Relaxed crystal structures

Mg2ScO2(BO3) (Pbam), relaxed in r2SCAN:
{"group": "Pbam", "cell": {"a": 9.385, "b": 12.423, "c": 3.089}, "sites": [["Mg", "2a", 0, 0, 0], ["Mg", "2d", 0, 0.5, 0.5], ["Mg", "4g", 0.0048, 0.283, 0], ["Sc", "4h", 0.2379, 0.1184, 0.5], ["B", "4h", 0.2785, 0.3603, 0.5], ["O", "4h", 0.352, 0.457, 0.5], ["O", "4g", 0.3875, 0.0772, 0], ["O", "4h", 0.3563, 0.2651, 0.5], ["O", "4g", 0.1027, 0.1431, 0], ["O", "4h", 0.1312, 0.3559, 0.5]]}

MgBeSc2O5 (Pbam), relaxed in r2SCAN:
{"group": "Pbam", "cell": {"a": 9.616, "b": 12.744, "c": 3.129}, "sites": [["Mg", "2a", 0, 0, 0], ["Mg", "2d", 0, 0.5, 0.5], ["Sc", "4g", -0.0019, 0.2853, 0], ["Sc", "4h", 0.2328, 0.1097, 0.5], ["Be", "4h", 0.2764, 0.3619, 0.5], ["O", "4h", 0.3594, 0.4643, 0.5], ["O", "4g", 0.3815, 0.071, 0], ["O", "4h", 0.3566, 0.2541, 0.5], ["O", "4g", 0.103, 0.147, 0], ["O", "4h", 0.1131, 0.3564, 0.5]]}

Mg2ScAlO5 (Cmcm), relaxed in r2SCAN:
{"group": "Cmcm", "cell": {"a": 2.875, "b": 9.627, "c": 12.271}, "sites": [["Al", "4a", 0, 0, 0], ["Mg", "8f", 0, 0.2655, 0.1086], ["Sc", "4c", 0, 0.5185, 0.25], ["O", "4c", 0, 0.1684, 0.25], ["O", "8f", 0, 0.3729, 0.5432], ["O", "8f", 0, 0.084, 0.6396]]}

Mg2InAlO5 (Cmcm), relaxed in r2SCAN:
{"group": "Cmcm", "cell": {"a": 2.905, "b": 9.656, "c": 12.525}, "sites": [["Al", "4a", 0, 0, 0], ["Mg", "8f", 0, 0.2638, 0.1073], ["In", "4c", 0, 0.5155, 0.25], ["O", "4c", 0, 0.1743, 0.25], ["O", "8f", 0, 0.3725, 0.5404], ["O", "8f", 0, 0.0857, 0.637]]}

Mg2InAlO5 (R3m), relaxed in r2SCAN:
{"group": "R3m", "cell": {"a": 3.284, "c": 32.707}, "sites": [["Mg", "3a", 0, 0, 0.0068], ["Mg", "3a", 0, 0, 0.1529], ["Al", "3a", 0, 0, 0.4133], ["In", "3a", 0, 0, 0.5797], ["O", "3a", 0, 0, 0.08], ["O", "3a", 0, 0, 0.2129], ["O", "3a", 0, 0, 0.357], ["O", "3a", 0, 0, 0.4696], ["O", "3a", 0, 0, 0.9468]]}
